Relaxed structures from a DFT study of the Os adatom on Al-terminated CsCl-type OsAl(100)

They can include metastable forms and reference structures, such as a clean host or a free molecule. Learned potentials proposed many of the starting structures, and made any amorphous part.

A slab (Al64Os49), relaxed in r2SCAN with the first 48 atoms held:
113
Lattice="11.9907 0 0 0 11.9907 0 0 0 24" pbc="T T F"
Al 0 0 6.5
Al 2.998 0 6.5
Al 5.995 0 6.5
Al 8.993 0 6.5
Al 0 2.998 6.5
Al 2.998 2.998 6.5
Al 5.995 2.998 6.5
Al 8.993 2.998 6.5
Al 0 5.995 6.5
Al 2.998 5.995 6.5
Al 5.995 5.995 6.5
Al 8.993 5.995 6.5
Al 0 8.993 6.5
Al 2.998 8.993 6.5
Al 5.995 8.993 6.5
Al 8.993 8.993 6.5
Os 1.499 1.499 7.999
Os 4.497 1.499 7.999
Os 7.494 1.499 7.999
Os 10.492 1.499 7.999
Os 1.499 4.497 7.999
Os 4.497 4.497 7.999
Os 7.494 4.497 7.999
Os 10.492 4.497 7.999
Os 1.499 7.494 7.999
Os 4.497 7.494 7.999
Os 7.494 7.494 7.999
Os 10.492 7.494 7.999
Os 1.499 10.492 7.999
Os 4.497 10.492 7.999
Os 7.494 10.492 7.999
Os 10.492 10.492 7.999
Al 0 0 9.498
Al 2.998 0 9.498
Al 5.995 0 9.498
Al 8.993 0 9.498
Al 0 2.998 9.498
Al 2.998 2.998 9.498
Al 5.995 2.998 9.498
Al 8.993 2.998 9.498
Al 0 5.995 9.498
Al 2.998 5.995 9.498
Al 5.995 5.995 9.498
Al 8.993 5.995 9.498
Al 0 8.993 9.498
Al 2.998 8.993 9.498
Al 5.995 8.993 9.498
Al 8.993 8.993 9.498
Os 1.499 1.499 10.989
Os 4.502 1.499 10.987
Os 7.494 1.499 11.005
Os 10.486 1.499 10.987
Os 1.499 4.502 10.987
Os 4.504 4.504 10.99
Os 7.494 4.503 11.004
Os 10.485 4.504 10.99
Os 1.499 7.494 11.005
Os 4.503 7.494 11.004
Os 7.494 7.494 11.015
Os 10.485 7.494 11.004
Os 1.499 10.486 10.987
Os 4.504 10.485 10.99
Os 7.494 10.485 11.004
Os 10.485 10.485 10.99
Al 3.023 3.023 12.464
Al 5.992 3.01 12.487
Al 8.996 3.01 12.487
Al 11.966 3.023 12.464
Al 3.01 5.992 12.487
Al 5.986 5.986 12.511
Al 9.002 5.986 12.511
Al 11.978 5.992 12.486
Al 3.01 8.996 12.487
Al 5.986 9.002 12.511
Al 9.002 9.002 12.511
Al 11.978 8.996 12.486
Al 3.023 11.966 12.464
Al 5.992 11.978 12.486
Al 8.996 11.978 12.486
Al 11.966 11.966 12.464
Os 1.499 1.499 13.827
Os 4.47 1.499 13.998
Os 7.494 1.499 14.023
Os 10.518 1.499 13.998
Os 1.499 4.47 13.998
Os 7.494 4.487 14.049
Os 1.499 7.494 14.023
Os 4.487 7.494 14.049
Os 10.501 7.494 14.049
Os 1.499 10.518 13.998
Os 7.494 10.501 14.049
Os 4.464 4.464 14.081
Os 10.525 4.464 14.081
Os 7.494 7.494 14.059
Os 4.464 10.525 14.081
Os 10.525 10.525 14.081
Al 5.981 0.023 15.301
Al 9.008 0.023 15.301
Al 5.98 2.975 15.3
Al 9.008 2.975 15.301
Al 0.023 5.98 15.301
Al 2.974 5.98 15.301
Al 5.98 5.98 15.306
Al 9.008 5.98 15.307
Al 0.023 9.008 15.301
Al 2.975 9.008 15.301
Al 5.98 9.008 15.307
Al 9.009 9.009 15.307
Al 0.098 0.098 15.435
Al 2.899 0.098 15.436
Al 0.098 2.9 15.435
Al 2.9 2.9 15.435
Os 1.499 1.5 16.894

A slab (Al64Os49), relaxed in r2SCAN with the first 48 atoms held:
113
Lattice="11.9907 0 0 0 11.9907 0 0 0 24" pbc="T T F"
Al 0 0 6.5
Al 2.998 0 6.5
Al 5.995 0 6.5
Al 8.993 0 6.5
Al 0 2.998 6.5
Al 2.998 2.998 6.5
Al 5.995 2.998 6.5
Al 8.993 2.998 6.5
Al 0 5.995 6.5
Al 2.998 5.995 6.5
Al 5.995 5.995 6.5
Al 8.993 5.995 6.5
Al 0 8.993 6.5
Al 2.998 8.993 6.5
Al 5.995 8.993 6.5
Al 8.993 8.993 6.5
Os 1.499 1.499 7.999
Os 4.497 1.499 7.999
Os 7.494 1.499 7.999
Os 10.492 1.499 7.999
Os 1.499 4.497 7.999
Os 4.497 4.497 7.999
Os 7.494 4.497 7.999
Os 10.492 4.497 7.999
Os 1.499 7.494 7.999
Os 4.497 7.494 7.999
Os 7.494 7.494 7.999
Os 10.492 7.494 7.999
Os 1.499 10.492 7.999
Os 4.497 10.492 7.999
Os 7.494 10.492 7.999
Os 10.492 10.492 7.999
Al 0 0 9.498
Al 2.998 0 9.498
Al 5.995 0 9.498
Al 8.993 0 9.498
Al 0 2.998 9.498
Al 2.998 2.998 9.498
Al 5.995 2.998 9.498
Al 8.993 2.998 9.498
Al 0 5.995 9.498
Al 2.998 5.995 9.498
Al 5.995 5.995 9.498
Al 8.993 5.995 9.498
Al 0 8.993 9.498
Al 2.998 8.993 9.498
Al 5.995 8.993 9.498
Al 8.993 8.993 9.498
Os 1.505 1.505 10.995
Os 4.505 1.498 10.995
Os 7.489 1.499 11.006
Os 10.483 1.505 10.992
Os 1.498 4.505 10.995
Os 4.505 4.505 10.992
Os 7.492 4.502 11.004
Os 10.489 4.506 10.996
Os 1.499 7.489 11.006
Os 4.502 7.492 11.004
Os 7.492 7.492 11.011
Os 10.488 7.488 11.004
Os 1.505 10.483 10.992
Os 4.506 10.489 10.996
Os 7.488 10.488 11.004
Os 10.48 10.48 10.986
Al 11.975 11.975 12.414
Al 3.035 3.036 12.459
Al 5.99 2.995 12.5
Al 8.989 3.018 12.475
Al 11.973 3.015 12.466
Al 2.995 5.989 12.5
Al 5.989 5.989 12.507
Al 9.007 5.99 12.511
Al 11.989 5.989 12.503
Al 3.017 8.99 12.475
Al 5.991 9.007 12.511
Al 8.988 8.988 12.495
Al 11.977 8.986 12.476
Al 3.015 11.972 12.466
Al 5.989 11.989 12.503
Al 8.986 11.977 12.476
Os 1.499 1.498 13.901
Os 10.533 1.446 13.982
Os 4.432 1.498 14.037
Os 7.533 1.483 14.045
Os 1.498 4.432 14.036
Os 7.495 4.488 14.046
Os 1.483 7.532 14.044
Os 4.488 7.495 14.046
Os 1.446 10.533 13.982
Os 10.524 10.524 13.998
Os 4.481 4.481 14.072
Os 10.518 4.455 14.086
Os 7.494 7.494 14.05
Os 10.509 7.511 14.073
Os 4.455 10.518 14.086
Os 7.512 10.51 14.074
Al 5.981 0.024 15.297
Al 5.988 2.965 15.29
Al 9.011 2.969 15.296
Al 0.024 5.981 15.297
Al 2.966 5.988 15.29
Al 5.988 5.988 15.309
Al 9.006 5.985 15.3
Al 2.969 9.011 15.296
Al 5.985 9.006 15.3
Al 9.012 9.012 15.296
Al 2.89 0.002 15.426
Al 0.003 2.89 15.425
Al 11.98 9.094 15.385
Al 9.095 11.979 15.387
Os 0.108 0.11 15.543
Al 2.984 2.985 15.487
Al 1.457 1.458 17.133

A slab (Al64Os49), relaxed in r2SCAN with the first 48 atoms held:
113
Lattice="11.9907 0 0 0 11.9907 0 0 0 24" pbc="T T F"
Al 0 0 6.5
Al 2.998 0 6.5
Al 5.995 0 6.5
Al 8.993 0 6.5
Al 0 2.998 6.5
Al 2.998 2.998 6.5
Al 5.995 2.998 6.5
Al 8.993 2.998 6.5
Al 0 5.995 6.5
Al 2.998 5.995 6.5
Al 5.995 5.995 6.5
Al 8.993 5.995 6.5
Al 0 8.993 6.5
Al 2.998 8.993 6.5
Al 5.995 8.993 6.5
Al 8.993 8.993 6.5
Os 1.499 1.499 7.999
Os 4.497 1.499 7.999
Os 7.494 1.499 7.999
Os 10.492 1.499 7.999
Os 1.499 4.497 7.999
Os 4.497 4.497 7.999
Os 7.494 4.497 7.999
Os 10.492 4.497 7.999
Os 1.499 7.494 7.999
Os 4.497 7.494 7.999
Os 7.494 7.494 7.999
Os 10.492 7.494 7.999
Os 1.499 10.492 7.999
Os 4.497 10.492 7.999
Os 7.494 10.492 7.999
Os 10.492 10.492 7.999
Al 0 0 9.498
Al 2.998 0 9.498
Al 5.995 0 9.498
Al 8.993 0 9.498
Al 0 2.998 9.498
Al 2.998 2.998 9.498
Al 5.995 2.998 9.498
Al 8.993 2.998 9.498
Al 0 5.995 9.498
Al 2.998 5.995 9.498
Al 5.995 5.995 9.498
Al 8.993 5.995 9.498
Al 0 8.993 9.498
Al 2.998 8.993 9.498
Al 5.995 8.993 9.498
Al 8.993 8.993 9.498
Os 1.51 1.51 10.986
Os 4.503 1.502 11.005
Os 7.484 1.501 10.996
Os 10.486 1.508 10.992
Os 1.502 4.503 11.005
Os 4.498 4.499 11.011
Os 7.488 4.498 11.004
Os 10.492 4.502 11.006
Os 1.501 7.484 10.996
Os 4.498 7.488 11.004
Os 7.485 7.485 10.992
Os 10.493 7.485 10.995
Os 1.508 10.486 10.992
Os 4.502 10.491 11.006
Os 7.485 10.493 10.995
Os 10.486 10.486 10.995
Al 0.015 0.015 12.415
Al 3.004 0.014 12.476
Al 6.002 0.001 12.503
Al 8.975 0.018 12.466
Al 0.014 3.004 12.477
Al 3.002 3.002 12.495
Al 6 2.984 12.511
Al 8.973 3.001 12.475
Al 0.001 6.002 12.503
Al 2.984 6 12.511
Al 6.002 6.002 12.507
Al 8.996 6.001 12.5
Al 0.018 8.976 12.466
Al 3.001 8.973 12.475
Al 6.001 8.996 12.5
Al 8.955 8.955 12.459
Os 10.492 10.492 13.901
Os 1.467 1.466 13.999
Os 10.544 1.458 13.982
Os 7.503 4.495 14.046
Os 10.507 4.457 14.045
Os 4.496 7.503 14.046
Os 10.492 7.558 14.037
Os 1.458 10.544 13.981
Os 4.457 10.507 14.045
Os 7.558 10.492 14.037
Os 4.479 1.481 14.075
Os 7.536 1.472 14.086
Os 1.481 4.478 14.074
Os 4.497 4.497 14.05
Os 1.472 7.536 14.086
Os 7.51 7.51 14.074
Al 2.978 2.978 15.296
Al 6.006 2.984 15.3
Al 9.021 2.979 15.296
Al 2.984 6.006 15.3
Al 6.002 6.002 15.309
Al 9.025 6.002 15.29
Al 11.966 6.01 15.297
Al 2.979 9.021 15.296
Al 6.002 9.025 15.29
Al 6.01 11.966 15.297
Al 2.896 0.011 15.387
Al 0.011 2.895 15.387
Al 11.987 9.101 15.425
Al 9.101 11.987 15.426
Al 9.006 9.006 15.488
Os 11.882 11.882 15.543
Al 10.533 10.534 17.132

A slab (Al64Os49), relaxed in r2SCAN with the first 48 atoms held:
113
Lattice="11.9907 0 0 0 11.9907 0 0 0 24" pbc="T T F"
Al 0 0 6.5
Al 2.998 0 6.5
Al 5.995 0 6.5
Al 8.993 0 6.5
Al 0 2.998 6.5
Al 2.998 2.998 6.5
Al 5.995 2.998 6.5
Al 8.993 2.998 6.5
Al 0 5.995 6.5
Al 2.998 5.995 6.5
Al 5.995 5.995 6.5
Al 8.993 5.995 6.5
Al 0 8.993 6.5
Al 2.998 8.993 6.5
Al 5.995 8.993 6.5
Al 8.993 8.993 6.5
Os 1.499 1.499 7.999
Os 4.497 1.499 7.999
Os 7.494 1.499 7.999
Os 10.492 1.499 7.999
Os 1.499 4.497 7.999
Os 4.497 4.497 7.999
Os 7.494 4.497 7.999
Os 10.492 4.497 7.999
Os 1.499 7.494 7.999
Os 4.497 7.494 7.999
Os 7.494 7.494 7.999
Os 10.492 7.494 7.999
Os 1.499 10.492 7.999
Os 4.497 10.492 7.999
Os 7.494 10.492 7.999
Os 10.492 10.492 7.999
Al 0 0 9.498
Al 2.998 0 9.498
Al 5.995 0 9.498
Al 8.993 0 9.498
Al 0 2.998 9.498
Al 2.998 2.998 9.498
Al 5.995 2.998 9.498
Al 8.993 2.998 9.498
Al 0 5.995 9.498
Al 2.998 5.995 9.498
Al 5.995 5.995 9.498
Al 8.993 5.995 9.498
Al 0 8.993 9.498
Al 2.998 8.993 9.498
Al 5.995 8.993 9.498
Al 8.993 8.993 9.498
Os 1.508 1.505 10.992
Os 4.502 1.499 11.006
Os 7.485 1.498 10.995
Os 10.486 1.505 10.995
Os 1.501 4.506 10.996
Os 4.499 4.502 11.004
Os 7.486 4.505 10.992
Os 10.493 4.505 10.995
Os 1.503 7.488 11.005
Os 4.499 7.492 11.011
Os 7.489 7.492 11.004
Os 10.492 7.489 11.006
Os 1.51 10.48 10.986
Os 4.503 10.488 11.005
Os 7.485 10.489 10.996
Os 10.486 10.483 10.992
Al 0.015 11.975 12.414
Al 0.018 3.015 12.466
Al 3.001 3.018 12.475
Al 6.001 2.995 12.5
Al 8.956 3.035 12.459
Al 0.002 5.989 12.504
Al 2.984 5.991 12.511
Al 6.002 5.989 12.507
Al 8.996 5.99 12.5
Al 0.014 8.986 12.477
Al 3.003 8.988 12.495
Al 6 9.007 12.511
Al 8.973 8.989 12.475
Al 3.005 11.977 12.477
Al 6.002 11.989 12.504
Al 8.976 11.973 12.466
Os 10.492 1.498 13.901
Os 1.458 1.446 13.981
Os 4.458 1.483 14.045
Os 7.559 1.498 14.037
Os 10.492 4.432 14.037
Os 4.496 4.488 14.046
Os 7.503 7.495 14.046
Os 10.508 7.533 14.045
Os 1.467 10.524 13.998
Os 10.545 10.533 13.981
Os 1.473 4.455 14.086
Os 7.51 4.481 14.073
Os 1.481 7.512 14.074
Os 4.497 7.494 14.051
Os 4.479 10.51 14.074
Os 7.536 10.518 14.086
Al 6.01 0.024 15.297
Al 2.979 2.969 15.296
Al 6.003 2.965 15.29
Al 2.985 5.985 15.3
Al 6.003 5.988 15.31
Al 9.025 5.988 15.29
Al 11.967 5.981 15.297
Al 2.979 9.012 15.296
Al 6.006 9.006 15.3
Al 9.022 9.011 15.296
Al 9.101 0.003 15.426
Al 11.988 2.89 15.426
Al 0.011 9.096 15.387
Al 2.895 11.98 15.387
Os 11.882 0.108 15.543
Al 9.007 2.984 15.487
Al 10.535 1.456 17.133
